Relaxed structures: amorphous Zr78Ti15Si7 oxide

A learned potential made each cell by melting and quenching, and DFT then relaxed it at 0 K.

A cell of the glass, with its volume free (O66Si2Ti5Zr26), relaxed in r2SCAN+rVV10:
99
Lattice="10.7256 0 0 0 10.7256 0 0 0 10.7256" pbc="T T T"
O 4.36 1.559 0.122
O 7.078 9.909 0.091
O 4.955 3.991 0.162
O 6.359 6.951 0.191
O 3.876 7.72 0.606
Zr 8.655 0.445 0.781
O 9.161 6.38 0.794
O 9.623 9.012 0.822
O 7.38 4.453 0.887
Ti 1.264 5.716 0.881
O 1.788 0.527 1.06
O 9.499 2.506 1.189
Zr 5.772 8.642 1.21
O 3.014 5.542 1.319
Zr 0.834 2.254 1.687
O 0.411 4.358 1.721
Zr 0.811 9.519 1.747
Zr 3.666 0.511 1.82
O 1.053 7.25 1.835
Zr 9.052 4.486 1.883
O 10.333 0.453 2.237
Ti 9.23 7.687 2.189
O 2.88 2.581 2.257
O 5.449 10.285 2.384
O 2.726 9.339 2.497
O 7.727 0.681 2.622
Zr 3.049 7.302 2.65
O 7.514 8.135 2.55
O 5.015 7.584 2.955
O 9.373 6.08 3.316
O 10.436 8.706 3.453
O 8.532 3.44 3.563
O 0.436 2.379 3.741
O 3.996 0.963 3.827
Zr 9.234 1.432 3.776
O 5.793 2.762 3.919
Zr 3.821 3.109 3.927
Zr 5.992 0.526 4.101
O 3.253 5.181 4.128
O 6.678 5.471 4.346
Zr 6.458 7.428 4.389
O 2.07 7.423 4.492
Zr 7.252 3.719 5.049
O 0.72 5.072 4.959
O 9.8 0.033 5.13
Si 2.121 5.912 5.068
O 7.587 1.277 5.156
Ti 9.42 6.303 5.177
O 6.154 9.493 5.215
O 8.309 7.683 5.254
O 2.707 2.582 5.52
Zr 0.271 9.138 5.466
Zr 0.734 3.098 5.615
O 2 10.036 5.73
O 9.475 2.611 5.874
O 8.605 5.02 6.229
O 5.405 7.172 6.23
O 10.682 7.2 6.208
O 4.983 1.304 6.334
O 5.158 3.947 6.423
O 2.553 5.863 6.659
Zr 2.895 0.728 6.779
Zr 8.774 0.726 6.877
O 0.917 1.517 6.936
Si 5.624 2.54 7.149
O 7.256 2.816 7.136
Zr 5.996 8.985 7.224
Zr 4.561 5.705 7.398
O 9.996 9.818 7.399
O 0.2 4.224 7.527
Ti 9.17 3.714 7.617
O 7.075 10.705 7.87
Zr 0.764 6.278 8.005
O 4.429 10.024 8.104
O 1.549 8.094 8.204
O 9.504 2.029 8.361
O 2.895 2.1 8.388
O 7.186 7.943 8.385
O 5.357 2.411 8.747
O 1.835 10.544 8.68
O 4.206 7.285 8.755
O 6.114 5.366 8.876
O 9.824 7.239 8.92
Zr 0.827 1.562 8.979
O 3.557 4.715 8.979
O 8.523 4.584 9.113
Zr 10.665 9.121 9.226
Zr 3.113 8.894 9.458
Zr 7.925 6.567 9.615
Zr 5.8 0.412 9.696
O 1.241 5.795 9.841
Ti 3.495 2.993 9.872
Zr 6.768 3.587 10.01
O 10.248 0.292 10.06
O 7.316 1.659 10.395
O 1.645 2.836 10.443
Zr 4.548 5.954 10.456
O 1.44 8.882 10.619
O 4.498 9.909 10.718

A cell of the glass, with its volume free (O68Si3Ti5Zr26), relaxed in r2SCAN+rVV10:
102
Lattice="10.708 0 0 0 10.708 0 0 0 10.708" pbc="T T T"
O 6.651 9.733 0.029
O 3.49 4.485 0.052
O 1.231 9.483 0.191
O 8.427 1.155 0.256
O 6.443 4.396 0.294
O 4.787 2.034 0.606
Zr 6.813 2.415 0.588
Zr 10.456 3.078 0.644
Zr 8.315 5.293 0.69
Zr 5.055 5.866 0.798
Zr 10.41 10.681 0.826
Zr 7.452 8.311 1.286
O 1.698 6.34 1.423
O 5.162 8.019 1.53
O 8.436 3.256 1.641
O 10.097 5.121 1.631
Zr 2.813 9.958 1.646
Zr 3.395 2.987 1.716
O 1.424 3.748 1.817
O 7.011 6.33 1.969
O 2.38 1.114 2.135
O 8.797 10.044 2.11
O 10.426 1.611 2.19
Si 0.872 5.253 2.254
O 4.419 4.789 2.427
O 6.561 1.565 2.52
O 9.046 7.655 2.688
O 0.715 9.889 2.654
Zr 8.49 1.329 3.003
O 4.517 10.3 3.009
O 2.886 8.334 3.099
Ti 4.948 8.409 3.285
O 6.775 8.752 3.392
O 4.266 2.57 3.508
Ti 9.813 9.075 3.532
O 0.835 5.428 3.841
Zr 1.063 0.968 4.015
Zr 5.459 1.026 4.242
O 5.252 6.816 4.182
Zr 7.417 6.901 4.206
O 9.849 0.28 4.38
O 1.615 2.841 4.352
O 9.035 2.759 4.362
O 6.991 4.795 4.442
Zr 4.913 4.387 4.478
Si 2.137 8.684 4.497
O 0.587 8.227 4.641
O 7.408 0.61 4.808
O 9.145 5.981 4.89
O 2.357 10.276 4.886
O 8.824 8.643 5.072
Ti 1.34 4.357 5.234
O 3.095 4.971 5.206
Ti 8.571 4.236 5.299
O 5.496 2.694 5.65
O 2.981 8.042 5.721
O 5.257 10.007 5.658
O 10.395 3.9 6.094
O 0.608 1.147 6.177
Zr 9.328 1.58 6.194
Zr 10.248 7.099 6.168
Zr 7.215 9.465 6.214
O 7.107 7.391 6.283
O 5.096 5.189 6.533
O 1.218 6.04 6.602
O 7.959 3.237 6.713
Zr 3.397 6.294 6.861
Zr 3.585 9.811 6.946
O 8.289 0.195 7.287
O 3.23 1.015 7.527
Zr 6.03 3.695 7.511
O 9.316 5.8 7.589
O 1.77 3.372 7.738
O 9.695 8.278 7.672
O 4.05 8.014 7.959
O 1.568 9.867 7.999
O 10.046 2.233 8.069
Zr 1.267 1.353 8.17
Zr 10.491 4.261 8.22
O 7.062 8.912 8.303
O 6.892 5.198 8.441
Zr 7.766 6.952 8.443
O 5.066 10.308 8.389
O 4.367 3.259 8.593
O 3.004 5.402 8.597
Si 2.8 3.779 9.146
Zr 0.359 8.754 9.12
O 6.492 1.784 9.242
Zr 7.742 0.018 9.301
Zr 4.387 1.252 9.374
O 0.887 6.895 9.361
Zr 4.992 8.662 9.727
O 2.588 2.197 9.815
O 9.271 4.106 9.946
O 1.151 4.299 9.902
O 9.474 9.768 9.916
O 6.234 7.089 10.141
O 0.324 1.442 10.28
Ti 2.155 6.099 10.347
O 8.656 7.115 10.517
O 3.629 7.173 10.511
O 3.841 10.191 10.635

A cell of the glass, with its volume free (O66Si2Ti5Zr26), relaxed in r2SCAN+rVV10:
99
Lattice="10.6603 0 0 0 10.6603 0 0 0 10.6603" pbc="T T T"
O 9.537 1.29 0.032
Zr 5.812 9.343 0.026
O 3.698 3.734 0.052
O 1.107 3.08 0.249
O 10.658 6.131 0.407
O 6.231 2.823 0.54
O 3.781 9.339 0.614
Zr 8.528 6.318 0.708
O 9.402 8.41 0.898
O 3.831 6.13 0.962
O 6.607 5.479 1.059
O 0.864 9.968 1.134
O 5.503 0.367 1.396
Zr 4.323 2.196 1.393
O 8.771 4.324 1.432
Zr 2.135 4.65 1.387
Zr 10.057 2.638 1.575
Zr 0.544 7.941 1.642
Ti 7.08 3.733 1.978
O 5.622 8.413 2.021
Zr 5.301 6.467 2.225
O 3.178 0.75 2.454
O 8.124 2.235 2.525
Ti 4.371 9.904 2.474
O 3.411 3.63 2.586
O 0.516 4.119 2.585
O 9.429 6.75 2.739
O 1.558 6.43 2.762
O 0.112 1.452 2.951
O 5.698 2.593 3.037
O 2.853 8.886 3.119
Zr 1.412 0.061 3.287
O 6.442 4.999 3.44
O 8.047 10.227 3.366
O 0.234 8.947 3.473
O 4.122 5.998 3.825
Zr 8.919 8.582 3.883
Zr 6.972 1.146 3.956
Zr 0.056 5.448 4.034
O 5.398 10.28 3.995
Zr 2.769 7.307 4.397
O 6.981 7.8 4.545
Zr 4.872 3.87 4.595
O 8.858 4.359 4.576
O 1.995 0.354 5.122
Zr 7.501 5.867 5.138
O 8.731 1.807 5.158
O 9.528 6.883 5.19
O 5.439 2.106 5.485
O 0.397 3.802 5.465
O 1.397 6.233 5.476
O 4.267 8.01 5.51
Ti 5.85 9.201 5.494
Si 9.539 3.206 5.565
O 3.201 4.034 5.629
O 9.285 9.377 5.847
O 6.99 0.077 5.979
O 6.234 4.632 6.029
Ti 8.816 0.345 6.503
O 4.49 10.15 6.581
O 1.196 8.773 6.667
O 10.559 1.113 6.826
Zr 10.233 7.708 6.943
Zr 1.712 0.092 7.027
Zr 2.028 4.736 6.973
O 9.112 3.356 7.125
O 8.085 6.151 7.084
O 6.222 8.315 7.153
Zr 5.029 1.288 7.317
Zr 4.073 8.296 7.608
O 3.071 1.542 7.832
O 3.218 6.45 7.762
Zr 7.527 4.288 8.144
O 0.401 6.27 8.192
O 8.571 0.625 8.335
O 6.361 2.558 8.26
O 1.089 3.306 8.253
O 3.537 4.018 8.311
O 2.844 9.58 8.492
Zr 7.167 7.26 8.627
O 9.145 8.486 8.552
Zr 10.14 2.121 8.733
O 5.982 5.495 8.727
O 5.674 0.2 9.145
O 0.62 0.276 9.115
Ti 2.584 2.818 9.395
O 4.983 7.782 9.368
O 8.512 3.127 9.521
Zr 4.151 5.63 9.544
O 8.424 5.731 9.483
Si 0.868 6.518 9.722
Zr 7.199 1.507 9.907
O 2.075 5.489 9.979
Zr 9.566 9.873 10.143
O 1.209 8.07 10.16
Zr 2.273 10.156 10.314
O 3.163 1.33 10.449
O 7.18 7.763 10.573
O 7.671 10.289 10.658

A cell of the glass, with its volume free (O66Si2Ti5Zr26), relaxed in r2SCAN+rVV10:
99
Lattice="10.7022 0 0 0 10.7022 0 0 0 10.7022" pbc="T T T"
Zr 7.146 0.261 0.008
O 2.901 8.853 0.054
O 0.538 1.484 0.341
O 8.593 3.777 0.35
O 5.437 7.797 0.284
Zr 1.596 10.408 0.485
Si 1.548 4.633 0.892
O 9.203 6.443 0.944
Zr 7.641 7.565 0.899
Zr 4.572 6.08 1.175
O 8.281 1.064 1.405
Zr 9.705 2.368 1.445
O 6.688 5.68 1.439
O 6.199 3.053 1.556
Zr 4.501 9.455 1.585
O 6.51 9.825 1.744
O 0.308 4.122 1.823
O 2.801 5.021 1.846
O 3.015 0.068 1.938
O 3.911 7.69 2.403
O 8.759 8.877 2.467
O 0.783 9.777 2.454
Zr 6.823 4.274 3.011
O 8.728 3.351 3.134
O 0 1.834 3.187
O 2.875 2.31 3.223
O 4.955 5.432 3.17
O 10.698 7.004 3.387
Ti 10.251 8.728 3.444
Zr 1.708 0.754 3.481
O 6.625 7.667 3.543
Zr 10.291 4.934 3.678
Zr 7.177 9.76 3.722
O 4.995 9.753 3.838
Zr 3.439 4.09 3.884
O 8.231 5.552 4.036
O 7.634 0.872 4.195
O 1.425 4.396 4.229
Zr 4.636 7.309 4.305
O 5.587 3.392 4.4
O 10.497 10.686 4.746
Zr 9.249 1.847 4.762
O 3.171 6.088 4.979
Ti 7.585 6.913 4.971
O 8.877 8.362 5.007
O 2.458 0.231 5.328
O 10.086 3.674 5.403
O 3.307 3.535 5.809
O 5.973 6.498 5.755
O 3.69 8.416 5.762
Zr 4.391 10.323 5.773
O 6.557 9.623 5.949
O 0.414 6.124 6.019
Ti 5.564 3.061 6.207
Zr 1.334 3.989 6.235
O 7.369 2.797 6.446
O 0.833 8.723 6.352
Zr 2.259 7.1 6.487
Zr 0.675 0.152 6.566
O 9.546 1.299 6.747
O 4.942 1.396 6.678
O 8.256 6.404 6.752
Zr 9.911 7.55 6.798
O 1.342 2.084 7.087
O 5.384 4.326 7.53
Si 7.095 9.54 7.504
O 2.12 5.283 7.677
O 8.768 9.288 7.669
O 4.165 9.975 7.843
Zr 6.594 6.045 7.918
Zr 8.538 2.464 8.147
O 4.584 6.554 8.151
O 6.34 8.263 8.173
O 2.436 8.008 8.327
O 6.74 0.165 8.351
O 0.48 0.015 8.592
O 3.485 2.724 8.574
O 7.757 4.359 8.743
O 10.383 7.044 8.722
Zr 4.628 1.022 8.818
O 10.277 3.392 8.789
Zr 3.703 4.732 8.851
Zr 1.449 2.185 9.177
Zr 4.374 8.323 9.152
Ti 9.627 9.906 9.312
O 8.908 0.87 9.539
O 6.411 2.142 9.725
O 7.661 6.611 9.683
O 2.744 0.708 9.785
Zr 9.332 5.428 9.896
Zr 1.404 7.452 9.93
O 5.208 4.75 10.276
O 3.202 6.362 10.265
O 2.14 3.712 10.388
O 8.186 9.234 10.37
O 5.108 10.404 10.408
O 0.184 9.047 10.522
Ti 6.704 3.715 10.67
O 0.713 5.725 10.697

A cell of the glass, with its volume free (O68Si3Ti5Zr26), relaxed in r2SCAN+rVV10:
102
Lattice="10.8091 0 0 0 10.8091 0 0 0 10.8091" pbc="T T T"
Zr 10.124 5.737 0.17
O 3.68 7.413 0.223
Zr 8.081 0.206 0.314
O 7.143 2 0.331
O 4.21 1.764 0.384
Zr 5.043 9.046 0.393
O 3.196 4.936 0.533
O 9.954 0.93 0.773
O 8.978 7.432 0.764
O 3.429 10.189 0.884
Si 2.069 3.811 0.974
O 0.827 4.826 1.271
O 8.24 4.982 1.251
Zr 2.146 6.62 1.506
O 5.941 0.08 1.584
Si 5.039 1.456 1.786
Zr 7.127 6.556 1.788
Si 0.009 0.499 2.028
O 1.585 0.987 1.95
O 8.263 9.82 1.97
O 5.549 2.934 2.229
O 5.741 8.244 2.215
O 0.236 9.722 2.269
O 2.679 3.313 2.415
O 2.869 8.177 2.572
O 5.437 5.783 2.68
O 0.417 6.828 2.805
Ti 4.413 4.237 2.879
Zr 2.819 10.149 2.895
Zr 9.792 8.304 3.01
O 4.028 1.093 3.062
O 8.033 7.374 3.324
O 10.364 1.345 3.369
O 2.982 5.801 3.384
Zr 6.771 9.704 3.45
Zr 4.357 7.454 3.855
Zr 1.415 2.383 4.049
O 4.485 9.532 3.963
O 6.582 0.69 4.227
O 0.768 4.15 4.236
O 8.763 9.719 4.447
O 4.654 3.663 4.526
O 1.596 10.3 4.519
Zr 1.232 6.075 4.688
O 10.702 7.983 5.026
Zr 4.937 1.392 5.082
Zr 9.547 0.778 5.191
O 2.559 7.746 5.277
O 6.506 8.474 5.309
O 5.122 6.189 5.354
O 2.902 2.061 5.465
O 0.429 1.687 5.79
O 8.408 2.186 5.754
Ti 1.331 9.04 5.782
O 2.734 5.046 6.11
O 8.063 6.472 6.309
Zr 8.451 8.852 6.363
O 4.576 0.028 6.496
Zr 4.614 4.471 6.478
O 0.307 5.73 6.532
Ti 6.341 6.965 6.51
O 5.628 2.621 6.596
O 10.131 10.111 6.634
O 7.568 10.603 6.993
Zr 2.004 1.406 7.197
O 1.774 10.256 7.156
Zr 7.59 1.997 7.55
Zr 9.431 5.635 7.655
O 9.274 3.621 7.832
O 5.562 5.886 7.843
Zr 1.775 5.071 7.904
O 6.79 8.27 7.863
O 1.141 3.161 7.986
O 9.394 7.952 8.046
Zr 5.6 10.063 7.975
O 1.213 8.094 8.085
O 3.825 4.031 8.425
Zr 0.01 9.737 8.597
O 6.76 3.465 8.691
O 6.044 1.007 8.774
O 3.325 1.314 8.835
O 2.997 6.428 8.806
O 0.608 0.957 8.949
O 8.867 1.5 9.096
Ti 10.379 2.639 9.081
O 0.154 5.494 9.1
O 4.188 9.088 9.181
Zr 4.957 2.599 9.415
O 8.455 5.885 9.492
Ti 2.328 8.094 9.518
Zr 8.052 8.008 9.69
Zr 4.689 5.876 9.84
O 9.249 9.674 9.921
O 1.527 9.733 10.043
O 6.715 9.636 10.139
Zr 2.317 0.784 10.519
O 9.786 3.643 10.509
Zr 7.705 3.741 10.498
O 5.621 4.313 10.636
O 1.635 2.736 10.687
O 6.256 7.12 10.651
O 1.003 7.233 10.789

A cell of the glass, with its volume free (O66Si2Ti5Zr26), relaxed in r2SCAN+rVV10:
99
Lattice="10.6666 0 0 0 10.6666 0 0 0 10.6666" pbc="T T T"
O 8.059 1.155 0.189
O 9.049 6.099 0.191
Zr 9.644 2.47 0.374
O 1.762 5.081 0.439
O 7.265 8.946 0.468
O 10.389 8.857 0.543
O 5.105 0.744 0.607
Zr 6.385 2.438 0.606
O 1.055 2.402 0.688
Si 2.182 3.514 0.724
O 8.067 3.693 0.869
O 5.431 4.318 0.881
O 2.905 8.772 0.885
O 2.771 0.634 1.611
O 6.661 6.475 1.639
Ti 8.315 5.529 1.667
O 3.816 6.218 1.663
O 1.186 7.199 1.909
O 9.921 1.985 2.342
O 10.175 4.705 2.286
Ti 1.212 5.391 2.346
O 2.395 3.621 2.366
Zr 6.973 8.37 2.424
O 5.063 9.375 2.401
O 5.722 2.304 2.575
Zr 10.217 8.55 2.588
Zr 4.509 0.707 2.716
Zr 1.235 1.46 2.712
Zr 5.35 5.198 2.718
O 8.75 7.165 2.704
Zr 3.462 8.043 2.668
O 8.528 9.785 2.717
O 7.267 4.404 3.26
O 0.603 10.275 3.274
O 5.077 7.113 3.718
Zr 9.428 3.361 3.86
O 1.899 5.552 4.009
O 2.922 1.461 4.064
O 8.043 1.635 4.055
O 2.95 9.325 4.184
O 4.602 4.077 4.317
O 0.391 7.728 4.301
O 0.665 2.813 4.353
O 6.976 8.967 4.51
Ti 8.158 10.536 4.516
O 5.39 0.924 4.679
Zr 6.358 2.869 4.654
O 9.769 5.291 4.719
Zr 2.598 3.613 4.884
Zr 1.115 9.393 5.171
O 9.662 9.787 5.345
O 8.178 3.562 5.533
O 6.676 5.936 5.646
Zr 5.593 7.855 5.615
Zr 0.677 6.144 5.805
Zr 3.773 0.51 5.899
Ti 8.417 5.363 6.033
O 7.573 0.121 6.295
O 1.991 4.78 6.345
O 4.327 9.221 6.427
O 3.199 2.422 6.489
O 1.686 7.837 6.501
O 5.902 3.2 6.698
O 9.402 7.031 6.676
O 1.868 10.563 6.698
O 4.43 6.722 6.919
Zr 8.627 9.009 7.109
O 10.1 4.616 7.171
O 6.765 8.11 7.284
Zr 5.763 5.21 7.465
O 4.914 0.855 7.571
Zr 6.938 1.352 7.843
O 0.547 2.114 7.759
Zr 3.191 8.179 7.833
O 7.745 5.226 7.876
O 8.649 2.36 7.997
Si 10.036 3.202 8.02
O 10.102 9.923 8.153
Zr 3.958 2.513 8.401
O 4.114 4.529 8.421
Ti 0.915 0.431 8.465
O 7.439 10.219 8.746
Zr 9.423 6.031 8.88
O 0.533 6.799 8.918
O 8.593 8.009 9.059
O 2.648 1.072 9.184
O 1.91 9.322 9.217
O 5.906 2.518 9.294
O 4.657 9.151 9.254
O 5.772 6.308 9.409
Zr 6.459 8.242 9.368
O 10.079 3.882 9.526
O 3.087 6.954 9.496
O 10.485 0.757 10.025
Zr 8.987 9.992 10.143
Zr 4.127 5.398 10.317
O 3.418 3.278 10.419
Zr 1.376 7.686 10.467
Zr 3.516 10.39 10.469
